Relaxed surfaces of Cu3Zr2W7 (P4/mmm)

Miller indices refer to the conventional cell with roughly a = 3.2 Å, c = 18.8 Å. A slab's termination, or an adsorbate's site, needn't be the most stable one. Unless it was free, the lattice is the bulk crystal's, which may come from another functional.

A (001) slab (3 Cu, 7 W and 2 Zr atoms), relaxed in RPBE with the first 6 atoms held:
12
Lattice="3.2096 0 0 0 3.2096 0 0 0 32.9777" pbc="T T F"
Cu 0 0 6.504
Cu 1.605 1.605 7.572
Zr 0 0 9.285
W 1.605 1.605 11.123
W 0 0 12.663
W 1.605 1.605 14.289
W 0 0 15.868
W 1.605 1.605 17.446
W 0 0 19.073
W 1.605 1.605 20.608
Zr 0 0 22.482
Cu 1.605 1.605 24.226

A (001) slab with H added as an adsorbate (12 Cu, 1 H, 28 W and 8 Zr atoms), relaxed in RPBE with the first 24 atoms held:
49
Lattice="6.4191 0 0 0 6.4191 0 0 0 32.9777" pbc="T T F"
Cu 0 0 6.504
Cu 3.21 0 6.504
Cu 0 3.21 6.504
Cu 3.21 3.21 6.504
Cu 1.605 1.605 7.572
Cu 4.814 1.605 7.572
Cu 1.605 4.814 7.572
Cu 4.814 4.814 7.572
Zr 0 0 9.285
Zr 3.21 0 9.285
Zr 0 3.21 9.285
Zr 3.21 3.21 9.285
W 1.605 1.605 11.123
W 4.814 1.605 11.123
W 1.605 4.814 11.123
W 4.814 4.814 11.123
W 0 0 12.663
W 3.21 0 12.663
W 0 3.21 12.663
W 3.21 3.21 12.663
W 1.605 1.605 14.289
W 4.814 1.605 14.289
W 1.605 4.814 14.289
W 4.814 4.814 14.289
W 0 0.001 15.868
W 3.21 0 15.866
W 0 3.209 15.868
W 3.21 3.209 15.866
W 1.605 1.604 17.446
W 4.815 1.604 17.446
W 1.604 4.814 17.444
W 4.815 4.814 17.444
W 0 0.004 19.077
W 3.21 0.004 19.068
W 0 3.203 19.076
W 3.21 3.206 19.069
W 1.593 1.605 20.621
W 4.826 1.605 20.621
W 1.589 4.813 20.591
W 4.83 4.813 20.591
Zr 3.21 3.253 22.416
Zr 3.21 6.38 22.409
Zr 0 3.207 22.55
Zr 0 6.411 22.546
H 0 1.597 24.166
Cu 1.849 1.601 24.179
Cu 4.57 1.601 24.179
Cu 1.777 4.819 24.258
Cu 4.643 4.819 24.258

A (001) slab with H added as an adsorbate (12 Cu, 1 H, 28 W and 8 Zr atoms), relaxed in RPBE with the first 24 atoms held:
49
Lattice="6.4191 0 0 0 6.4191 0 0 0 32.9777" pbc="T T F"
Cu 0 0 6.504
Cu 3.21 0 6.504
Cu 0 3.21 6.504
Cu 3.21 3.21 6.504
Cu 1.605 1.605 7.572
Cu 4.814 1.605 7.572
Cu 1.605 4.814 7.572
Cu 4.814 4.814 7.572
Zr 0 0 9.285
Zr 3.21 0 9.285
Zr 0 3.21 9.285
Zr 3.21 3.21 9.285
W 1.605 1.605 11.123
W 4.814 1.605 11.123
W 1.605 4.814 11.123
W 4.814 4.814 11.123
W 0 0 12.663
W 3.21 0 12.663
W 0 3.21 12.663
W 3.21 3.21 12.663
W 1.605 1.605 14.289
W 4.814 1.605 14.289
W 1.605 4.814 14.289
W 4.814 4.814 14.289
W 0 0 15.87
W 3.209 3.209 15.868
W 6.418 3.209 15.867
W 3.209 6.418 15.867
W 1.603 1.603 17.447
W 4.813 1.604 17.445
W 1.604 4.813 17.445
W 4.813 4.813 17.443
W 0.001 0.001 19.076
W 3.204 0.002 19.072
W 0.002 3.204 19.072
W 3.203 3.203 19.071
W 1.599 1.599 20.634
W 4.82 1.598 20.606
W 1.598 4.82 20.606
W 4.813 4.813 20.585
Zr 3.236 3.236 22.468
Zr 6.397 3.232 22.452
Zr 3.232 6.397 22.452
Zr 6.398 6.398 22.553
Cu 1.65 1.65 24.134
Cu 4.66 1.653 24.228
Cu 1.653 4.66 24.228
Cu 4.715 4.715 24.277
H 0.503 0.503 24.571

A (001) slab with N added as an adsorbate (12 Cu, 1 N, 28 W and 8 Zr atoms), relaxed in RPBE with the first 24 atoms held:
49
Lattice="6.4191 0 0 0 6.4191 0 0 0 32.9777" pbc="T T F"
Cu 0 0 6.504
Cu 3.21 0 6.504
Cu 0 3.21 6.504
Cu 3.21 3.21 6.504
Cu 1.605 1.605 7.572
Cu 4.814 1.605 7.572
Cu 1.605 4.814 7.572
Cu 4.814 4.814 7.572
Zr 0 0 9.285
Zr 3.21 0 9.285
Zr 0 3.21 9.285
Zr 3.21 3.21 9.285
W 1.605 1.605 11.123
W 4.814 1.605 11.123
W 1.605 4.814 11.123
W 4.814 4.814 11.123
W 0 0 12.663
W 3.21 0 12.663
W 0 3.21 12.663
W 3.21 3.21 12.663
W 1.605 1.605 14.289
W 4.814 1.605 14.289
W 1.605 4.814 14.289
W 4.814 4.814 14.289
W 0 0.002 15.868
W 3.21 0 15.866
W 0 3.208 15.868
W 3.21 3.209 15.866
W 1.605 4.814 17.443
W 4.814 4.814 17.443
W 1.604 1.605 17.452
W 4.815 1.605 17.452
W 0 3.216 19.075
W 3.21 3.215 19.07
W 0 6.413 19.075
W 3.21 6.414 19.07
W 1.587 1.605 20.604
W 4.832 1.605 20.604
W 1.588 4.814 20.591
W 4.831 4.814 20.591
Zr 3.21 0 22.406
Zr 3.21 3.21 22.406
Zr 0 0.064 22.658
Zr 0 3.146 22.658
N 0 1.605 24.062
Cu 1.857 4.814 24.232
Cu 4.562 4.814 24.232
Cu 1.946 1.605 24.352
Cu 4.473 1.605 24.352

A (001) slab (12 Cu, 28 W and 8 Zr atoms), relaxed in RPBE with the first 24 atoms held:
48
Lattice="6.4191 0 0 0 6.4191 0 0 0 32.9777" pbc="T T F"
Cu 0 0 6.504
Cu 3.21 0 6.504
Cu 0 3.21 6.504
Cu 3.21 3.21 6.504
Cu 1.605 1.605 7.572
Cu 4.814 1.605 7.572
Cu 1.605 4.814 7.572
Cu 4.814 4.814 7.572
Zr 0 0 9.285
Zr 3.21 0 9.285
Zr 0 3.21 9.285
Zr 3.21 3.21 9.285
W 1.605 1.605 11.123
W 4.814 1.605 11.123
W 1.605 4.814 11.123
W 4.814 4.814 11.123
W 0 0 12.663
W 3.21 0 12.663
W 0 3.21 12.663
W 3.21 3.21 12.663
W 1.605 1.605 14.289
W 4.814 1.605 14.289
W 1.605 4.814 14.289
W 4.814 4.814 14.289
W 0 0 15.867
W 3.21 0 15.867
W 0 3.21 15.867
W 3.21 3.21 15.867
W 1.605 1.605 17.445
W 4.815 1.605 17.445
W 1.605 4.814 17.445
W 4.814 4.814 17.445
W 0 0 19.073
W 0 3.21 19.073
W 3.21 3.21 19.072
W 3.21 6.418 19.072
W 1.604 1.605 20.607
W 4.815 1.605 20.607
W 1.604 4.814 20.607
W 4.815 4.814 20.607
Zr 0 0 22.484
Zr 3.21 0.001 22.48
Zr 0 3.21 22.484
Zr 3.21 3.209 22.48
Cu 1.63 1.605 24.229
Cu 4.789 1.605 24.229
Cu 1.613 4.814 24.224
Cu 4.806 4.814 24.224
